Relaxed structures: amorphous Si41Zr24Al18La17 oxide

A learned potential made each cell by melting and quenching, and DFT then relaxed it at 0 K.

A cell of the glass, with its volume free (Al6La6O66Si15Zr9), relaxed in r2SCAN+rVV10:
102
Lattice="11.2295 0 0 0 11.2295 0 0 0 11.2295" pbc="T T T"
O 2.652 3.76 0.101
O 8.91 9.641 0.233
O 3.385 9.569 0.254
Si 3.528 11.137 0.407
O 1.085 6.805 0.768
O 8.359 4.334 0.947
O 5.062 4.723 0.901
Si 0.767 1.055 1.004
O 6.767 2.35 0.985
Al 1.124 3.814 0.996
Al 9.011 8.074 1.087
O 2.204 0.345 1.284
O 4.711 0.546 1.28
La 1.353 9.191 1.255
O 7.129 10.995 1.374
O 10.951 11.144 1.473
Si 6.145 1.05 1.683
O 0.703 2.377 1.915
O 7.548 8.19 2.035
Si 1.614 6.276 2.212
O 3.227 6.402 2.351
O 10.201 8.389 2.367
O 1.103 4.782 2.488
Zr 7.996 3.355 2.577
Zr 4.674 4.78 2.933
La 9.175 10.758 2.956
O 9.244 1.809 3.087
O 4.015 2.896 3.2
O 5.389 7.204 3.237
O 2.916 9.512 3.235
O 6.236 1.427 3.272
O 6.49 4.338 3.426
Si 6.911 7.71 3.414
O 1.271 7.348 3.451
O 9.404 4.448 3.805
Al 10.896 7.991 3.926
Si 4.849 1.857 4.144
O 7.84 6.585 4.092
Zr 3.618 7.664 4.098
O 4.123 0.415 4.347
La 11.171 2.851 4.313
O 6.82 8.963 4.471
Si 2.925 10.584 4.498
O 10.877 9.577 4.594
O 3.856 5.508 4.713
Si 9.02 5.706 4.734
O 1.577 0.196 4.857
O 10.269 6.757 5.012
O 7.873 11.057 5.247
O 5.215 2.54 5.528
O 3.24 9.413 5.626
O 10.195 0.819 5.656
Al 0.189 10.774 5.727
Si 7.475 9.551 5.843
O 4.652 7.468 5.925
Si 8.673 0.847 6.276
O 8.7 5.314 6.272
Al 4.586 5.749 6.301
O 8.768 8.728 6.281
O 8.154 2.36 6.373
O 11.036 3.623 6.368
O 6.37 9.76 7.057
O 6.048 5.424 7.294
Zr 9.505 7.066 7.283
Zr 4.477 8.865 7.377
O 0.35 10.438 7.437
O 3.443 5.148 7.482
Zr 9.365 3.643 7.586
O 8.426 0.08 7.705
La 5.672 2.966 7.654
O 3.179 1.858 7.968
O 7.851 7.239 8.237
O 2.749 7.647 8.205
O 3.236 10.32 8.267
O 5.442 0.605 8.426
O 10.438 2.235 8.547
O 11.033 7.735 8.455
O 9.879 5.346 8.606
Si 6.473 6.468 8.55
O 5.292 7.568 8.552
Zr 1.296 9.119 8.557
Si 3.811 0.578 8.7
Si 2.873 6.07 8.695
Al 6.923 10.869 8.656
La 1.328 3.085 8.913
O 7.704 3.342 8.976
O 1.402 5.504 9.01
La 10.2 0.2 9.565
O 4.986 3.471 9.946
O 6.642 5.75 9.967
O 6.547 9.725 10.016
O 7.918 0.469 10.142
O 3.722 5.82 10.057
Zr 10.927 6.04 10.226
O 0.678 9.738 10.249
O 3.498 0.753 10.267
O 0.636 1.464 10.68
Zr 7.001 3.979 10.737
Si 4.063 4.446 10.879
O 0.022 4.24 10.957
Si 7.536 10.415 11.09
O 9.516 6.918 11.19

A cell of the glass, with its volume free (Al6La6O62Si14Zr8), relaxed in r2SCAN+rVV10:
96
Lattice="10.8527 0 0 0 10.8527 0 0 0 10.8527" pbc="T T T"
Si 6.458 2.717 0.007
Si 2.12 5.701 0.14
Si 7.722 8.694 0.109
Zr 8.043 5.292 0.221
O 9.86 0.559 0.265
O 1.342 2.412 0.258
O 9.339 8.721 0.289
Zr 3.254 1.949 0.463
Zr 3.147 8.836 0.485
O 7.702 3.29 0.819
O 3.376 5.045 0.935
O 0.924 6.425 0.945
O 5.191 2.486 0.981
O 6.098 5.342 1.021
O 4.389 7.471 1.254
Zr 10.795 9.989 1.327
O 6.903 9.352 1.365
Si 4.701 5.917 1.485
O 9.183 5.729 1.713
La 9.735 2.419 1.932
Al 10.84 5.631 2.197
O 2.876 9.681 2.199
O 7.434 0.95 2.431
O 3.149 1.75 2.51
O 0.964 4.202 2.493
O 0.452 0.702 2.565
Si 6.841 10.344 2.655
O 10.655 8.847 2.98
O 4.592 5.625 3.111
O 5.317 10.589 3.315
La 5.466 2.335 3.387
Al 1.811 1.171 3.568
O 0.471 6.38 3.725
O 6.851 7.028 3.699
Al 3.678 9.854 3.725
O 7.599 9.563 3.913
O 9.462 3.432 4.005
O 6.673 4.348 4.086
Si 5.917 5.755 4.081
Zr 2.021 4.539 4.187
Si 10.688 7.81 4.174
O 1.38 2.564 4.576
Si 7.684 8.075 4.628
O 2.364 10.681 4.644
O 9.19 7.552 4.714
O 4.243 8.564 4.737
O 3.811 3.703 4.877
O 7.21 1.837 5.142
Zr 8.164 3.55 5.356
O 2.735 6.437 5.373
O 5.322 6.153 5.535
O 0.726 8.2 5.5
O 4.598 1.403 5.614
Si 4.105 7.257 5.659
O 1.043 4.756 5.922
La 6.353 10.783 5.941
O 7.126 8.374 6.124
Si 3.973 2.766 6.23
Al 1.178 6.545 6.412
O 0.226 0.758 6.51
Zr 0.693 2.775 6.534
Zr 1.303 9.962 6.537
O 7.834 5.347 6.564
O 2.605 2.593 7.046
O 9.578 3.492 6.95
O 4.45 7.724 7.177
O 5.01 3.472 7.31
O 10.501 6.36 7.336
Al 9.291 5.139 7.557
O 7.771 0.551 7.833
O 1.946 7.366 7.779
O 2.818 10.428 7.766
La 6.666 6.793 7.854
O 0.035 9.479 8.072
O 5.337 0.013 8.367
Al 3.494 7.178 8.593
O 0.42 2.588 8.687
La 9.966 0.583 8.826
Si 4.749 3.997 8.841
O 4.499 5.624 8.772
Si 3.904 10.292 8.911
Si 6.816 0.177 9.066
O 8.722 5.666 9.135
La 0.072 7.518 9.369
O 4.139 8.754 9.41
O 6.217 3.786 9.614
O 7.345 9.615 9.629
O 3.734 3.059 9.667
O 1.461 4.76 9.843
Si 0.553 3.4 10.078
O 6.803 1.267 10.22
O 2.619 7.009 10.175
O 3.557 0.084 10.399
O 7.245 7.24 10.486
O 10.019 3.822 10.757
O 1.216 9.254 10.832

A cell of the glass, with its volume free (Al6La6O62Si14Zr8), relaxed in r2SCAN+rVV10:
96
Lattice="10.9767 0 0 0 10.9767 0 0 0 10.9767" pbc="T T T"
O 7.837 0.678 0.063
O 4.848 5.201 0.166
O 7.445 6.91 0.179
Si 8.247 10.126 0.449
O 0.396 1.83 0.475
Al 4.671 1.175 0.575
O 0.731 7.968 0.603
Si 2.344 7.863 0.692
O 2.854 1.021 0.86
O 9.715 10.152 1.123
O 4.606 2.806 1.164
Si 5.276 4.238 1.336
O 6.935 4.217 1.254
O 2.598 6.386 1.303
La 0.13 5.522 1.417
O 7.296 9.249 1.461
Si 7.787 7.712 1.563
O 9.384 7.583 1.684
O 3.009 8.926 1.739
O 5.557 0.496 1.895
Al 10.716 8.754 1.871
O 9.099 2.405 1.955
O 2.11 4.031 2.477
O 0.802 10.076 2.551
Al 7.986 3.584 2.668
O 9.131 5.082 2.729
Al 3.126 5.447 2.654
Zr 2.692 2.107 2.794
O 4.765 4.79 2.788
O 7.133 6.964 2.835
Si 2.332 9.753 2.947
O 0.426 7.517 3.199
La 10.178 0.77 3.321
Si 5.819 1.115 3.347
O 3.21 0.026 3.402
O 6.868 2.373 3.427
Si 8.142 5.998 3.703
O 1.183 1.763 3.835
O 4.506 2.064 3.939
O 7.286 4.673 4.094
O 2.573 6.256 4.1
Si 1.496 7.466 4.397
O 2.346 8.885 4.365
O 9.226 10.061 4.354
O 6.112 0.019 4.491
Zr 5.578 3.721 4.874
O 8.734 6.893 4.884
O 4.947 5.615 5.347
O 5.312 8.468 5.32
La 7.711 9.315 5.62
La 4.076 10.497 5.566
O 0.257 4.399 5.653
O 1.013 7.155 5.901
Si 5.228 7.038 6.091
O 6.799 3.228 6.296
O 4.01 3.259 6.311
La 2.551 5.113 6.271
O 10.263 1.926 6.538
La 9.958 6.504 6.741
Si 10.694 3.469 6.84
O 6.593 6.944 6.954
O 3.831 7.138 6.999
O 5.572 0.841 7.364
O 2.647 1.076 7.355
O 8.49 0.096 7.526
O 9.399 4.238 7.478
O 0.252 10.684 7.471
O 2.687 9.58 7.624
Si 9.977 0.755 7.697
O 8.74 8.07 7.75
O 0.974 3.663 7.921
Zr 4.295 2.155 8.016
Zr 7.422 3.8 8.042
Si 1.771 10.854 8.039
O 5.836 9.328 8.449
Zr 4.035 8.377 8.621
O 5.384 3.829 8.715
O 2.98 4.958 8.796
Zr 7.19 7.646 8.914
Zr 6.893 0.257 8.982
O 10.19 1.455 9.131
O 7.69 2.262 9.195
O 7.558 5.51 9.162
O 5.226 6.851 9.208
Si 1.73 4.04 9.33
Al 4.619 5.237 9.45
O 1.716 0.093 9.662
O 2.431 2.604 9.793
O 5.085 0.964 9.879
O 7.882 9.486 9.947
O 2.984 8.121 10.229
O 0.837 4.765 10.385
Si 1.725 1.354 10.681
Zr 9.356 2.22 10.856
O 9.207 4.225 10.898
Al 7.757 5.187 10.896

A cell of the glass, with its volume free (Al7La5O64Si14Zr9), relaxed in r2SCAN+rVV10:
99
Lattice="11.0261 0 0 0 11.0261 0 0 0 11.0261" pbc="T T T"
O 2.083 3.594 0.035
O 0.087 5.218 0.048
O 0.937 0.99 0.146
O 4.035 9.594 0.314
O 9.285 1.898 0.354
Zr 2.632 1.782 0.579
O 7.094 6.805 0.627
Si 0.248 6.643 0.788
O 9.699 7.161 0.898
O 10.606 9.562 1.068
Si 4.642 5.032 1.287
O 4.073 6.554 1.331
Si 8.259 7.038 1.67
Si 9.366 2.491 1.839
Si 4.059 10.131 1.843
O 3.91 0.689 1.893
Zr 8.969 10.38 1.86
O 3.602 4.031 2.085
O 5.999 4.815 2.126
O 0.976 6.755 2.189
O 7.987 3.195 2.285
O 10.562 3.529 2.259
O 8.061 8.432 2.492
O 1.845 2.126 2.584
O 2.849 9.368 2.625
O 5.296 9.357 2.554
O 9.723 1.156 2.684
O 8.39 5.796 2.697
Si 7.368 4.552 2.904
Si 0.733 3.063 3.239
Zr 4.106 7.6 3.24
O 7.395 10.853 3.19
La 0.759 8.625 3.526
Al 6.765 9.104 3.567
Si 3.214 4.313 3.663
O 9.956 9.927 3.695
O 1.48 4.507 3.753
O 3.999 5.657 4.048
O 5.856 7.553 4.163
O 7.202 4.411 4.523
La 2.984 1.055 4.588
O 0.356 2.354 4.633
Zr 10.224 0.617 4.721
O 3.619 3.217 4.722
O 2.811 7.806 4.736
O 5.165 0.821 4.756
O 8.565 2.007 5.045
Zr 6.977 0.606 5.148
Al 0.553 5.294 5.237
O 7.143 9.592 5.256
O 0.949 10.724 5.34
Al 8.548 3.697 5.502
O 9.955 4.755 5.592
O 0.406 7.066 5.573
La 5.477 5.686 5.997
O 1.961 5.263 6.276
Al 2.19 7.218 6.295
O 9.602 10.878 6.477
O 7.134 7.077 6.604
Al 6.569 8.746 6.649
O 4.87 9.15 6.662
O 2.112 8.974 7.018
O 7.77 3.797 7.086
O 3.346 0.29 7.151
O 6.836 1.201 7.259
La 9.314 6.757 7.306
Zr 0.214 10.159 7.307
Si 3.549 9.688 7.357
O 2.463 2.745 7.458
O 3.464 6.802 7.524
Al 2.726 4.462 7.65
O 7.533 9.375 7.943
Si 7.414 2.523 8.035
O 4.476 4.418 8.037
O 10.727 8.383 8.145
Si 2.608 1.356 8.227
O 1.084 0.703 8.343
O 8.661 1.797 8.808
O 3.655 9.505 8.977
O 1.882 5.195 9.059
O 6.446 5.717 9.063
Zr 7.782 10.868 9.082
O 6.4 3.055 9.206
O 10.005 10.588 9.188
O 0.058 3.321 9.276
Si 5.532 4.416 9.284
O 8.675 7.38 9.45
O 3.287 1.393 9.683
Zr 10.582 1.48 9.839
La 3.154 7.133 9.774
O 5.607 8.184 9.813
O 5.904 10.903 9.83
Al 7.005 7.11 9.959
Si 4.951 9.656 10.004
Si 1.008 4.301 10.121
Zr 10.05 8.769 10.233
O 0.861 7.619 10.631
O 4.76 4.585 10.737
O 8.285 9.869 10.905

A cell of the glass, with its volume free (Al6La6O62Si14Zr8), relaxed in r2SCAN+rVV10:
96
Lattice="11.1784 0 0 0 11.1784 0 0 0 11.1784" pbc="T T T"
Al 3.617 0.958 0.225
O 8.906 1.215 0.478
O 2.909 6.291 0.466
O 0.556 9.643 0.821
Al 1.446 5.281 0.926
Zr 10.744 7.845 0.964
O 2.953 10.709 0.972
La 4.202 8.331 1.103
O 4.325 2.197 1.249
Zr 7.879 4.306 1.447
O 6.95 8.551 1.726
O 7.999 6.287 1.76
Si 1.612 10.389 1.848
O 7.058 0.078 1.953
Si 8.304 1.122 1.982
O 5.901 4.472 2.022
O 0.856 6.725 1.952
O 1.2 4.203 2.31
O 9.72 4.154 2.283
O 0.891 0.523 2.445
O 7.541 2.502 2.463
O 9.516 8.25 2.476
Si 7.996 7.69 2.608
Zr 5.235 2.833 2.887
O 2.149 9.344 2.925
O 4.9 9.935 2.945
O 9.474 0.673 3.004
Si 11.027 3.971 3.194
Si 6.18 10.862 3.246
O 3.967 7.307 3.279
Si 10.977 0.924 3.596
La 2.355 5.845 3.804
O 11.11 2.508 3.878
O 3.751 3.772 3.917
O 5.56 1.03 3.966
O 7.451 7.597 4.144
Zr 3.602 9.008 4.319
O 0.027 5.046 4.434
O 7.226 10.229 4.352
O 0.135 0.121 4.94
Si 6.962 8.81 5.111
O 2.107 7.812 5.212
O 5.921 3.643 5.474
O 5.369 9.008 5.519
O 2.978 10.578 5.536
Al 4.204 3.827 5.605
O 9.15 3.823 6.074
Al 1.345 10.904 6.097
O 3.54 5.315 6.254
La 5.074 0.375 6.362
Zr 10.772 4.801 6.444
O 3.531 2.429 6.46
O 11.119 6.977 6.526
Si 1.248 7.914 6.561
O 7.625 8.602 6.57
Zr 7.385 3.202 6.716
O 1.062 3.505 6.742
O 6.958 1.36 6.925
O 0.882 9.433 7.036
Si 2.131 2.442 7.325
O 1.575 0.905 7.423
O 5.054 7.171 7.433
Si 3.743 6.305 7.527
O 2.333 7.258 7.652
Al 6.232 8.404 7.716
O 5.615 10.015 8.223
O 10.171 5.429 8.344
La 9.56 7.847 8.382
O 7.066 4.142 8.493
O 2.58 2.957 8.797
O 3.538 5.658 8.998
O 7.314 7.845 8.979
O 8.596 2.178 9.275
O 0.376 8.176 9.576
La 1.105 10.413 9.634
O 10.028 11.018 9.597
Si 7.799 3.502 9.781
Zr 2.067 7.029 9.842
Si 5.857 10.577 9.767
O 0.122 3.176 9.858
Al 10.485 4.716 9.901
O 7.38 11.131 9.869
O 4.713 0.491 10.108
Si 8.785 0.736 10.078
Si 1.66 2.857 10.154
O 2.898 8.695 10.208
O 8.868 4.485 10.602
O 2.013 1.357 10.669
O 5.789 9.297 10.748
O 0.338 5.829 10.806
O 9.225 7.63 10.785
La 4.622 4.54 10.924
O 6.761 3.335 10.996
Zr 7.181 7.725 11.004
O 2.278 3.937 11.165
O 5.683 6.502 11.157

A cell of the glass, with its volume free (Al6La6O62Si14Zr8), relaxed in r2SCAN+rVV10:
96
Lattice="10.656 0 0 0 10.656 0 0 0 10.656" pbc="T T T"
Zr 0.152 8.53 0.152
O 1.786 10.094 0.17
O 8.992 4.579 0.25
Si 3.353 9.447 0.336
O 2.183 2.247 0.361
O 3.161 5.188 0.373
O 9.716 6.938 0.665
O 6.782 0.125 0.874
Si 6.132 3.694 0.893
Si 2.106 0.824 1.041
O 4.799 2.764 1.086
La 7.391 7.194 1.07
O 3.708 0.231 1.198
Al 9.086 2.785 1.182
O 7.362 2.83 1.382
Si 10.034 5.356 1.43
O 3.426 8.275 1.405
O 5.968 5.118 1.629
Zr 4.364 6.437 1.563
O 10.329 3.713 2.021
Si 7.746 0.178 2.192
O 9.1 1.15 2.217
O 0.44 8.626 2.192
O 8.242 9.242 2.333
La 2.058 3.831 2.367
O 0.678 5.893 2.42
O 1.417 1.022 2.462
O 8.762 5.745 2.621
Zr 4.866 1.235 2.769
O 5.742 7.327 2.901
O 3.151 5.866 3.07
Al 9.708 8.849 3.225
O 6.679 0.677 3.349
Zr 1.672 7.166 3.659
O 4.115 2.744 3.807
Zr 0.016 1.131 3.932
O 3.735 0.098 4.044
Si 8.935 6.066 4.215
O 0.887 3.085 4.319
O 9.76 7.481 4.336
O 3.748 8.214 4.25
Si 5.292 7.659 4.415
O 9.724 10.138 4.381
O 1.497 9.125 4.566
O 9.13 2.349 4.912
O 6.383 8.755 4.94
Si 3.037 9.567 4.874
O 9.865 5.008 5.007
O 7.538 6.035 4.957
Si 10.241 3.486 5.195
Al 4.447 2.91 5.545
O 1.661 6.333 5.473
O 5.05 6.563 5.593
O 6.045 3.675 5.675
O 0.841 0.874 5.852
Al 6.276 5.366 5.911
O 5.057 1.402 6.323
Si 7.004 9.12 6.386
O 8.019 10.358 6.376
O 3.22 3.678 6.545
O 3.15 9.514 6.494
La 10.528 9.479 6.494
La 7.407 1.921 6.698
O 0.095 3.323 6.736
Zr 1.649 4.967 6.916
O 7.883 7.895 7.08
Al 1.117 1.84 7.435
O 5.74 9.282 7.387
Zr 4.267 0.142 7.691
O 6.112 5.46 7.7
O 0.136 5.674 8.049
O 2.699 1.261 8.073
O 10.596 0.717 8.238
O 8.234 3.916 8.196
La 4.625 7.349 8.366
O 2.795 5.608 8.595
O 1.356 3.293 8.652
Si 8.29 7.897 8.671
Si 7.155 4.946 8.835
O 9.839 8.323 8.767
O 8.104 0.817 8.957
O 5.493 0.976 9.086
Zr 10.174 4.157 9.133
O 7.895 6.379 9.256
La 3.644 3.061 9.375
Si 9.621 0.791 9.54
O 3.99 9.382 9.527
O 7.328 8.863 9.589
Al 6.798 10.631 9.79
O 6.207 4.134 9.913
Si 2.018 5.881 10.052
O 1.788 7.474 10.095
O 9.832 2.223 10.284
O 5.31 7.013 10.461
O 0.724 5.063 10.626
O 9.809 10.262 10.607
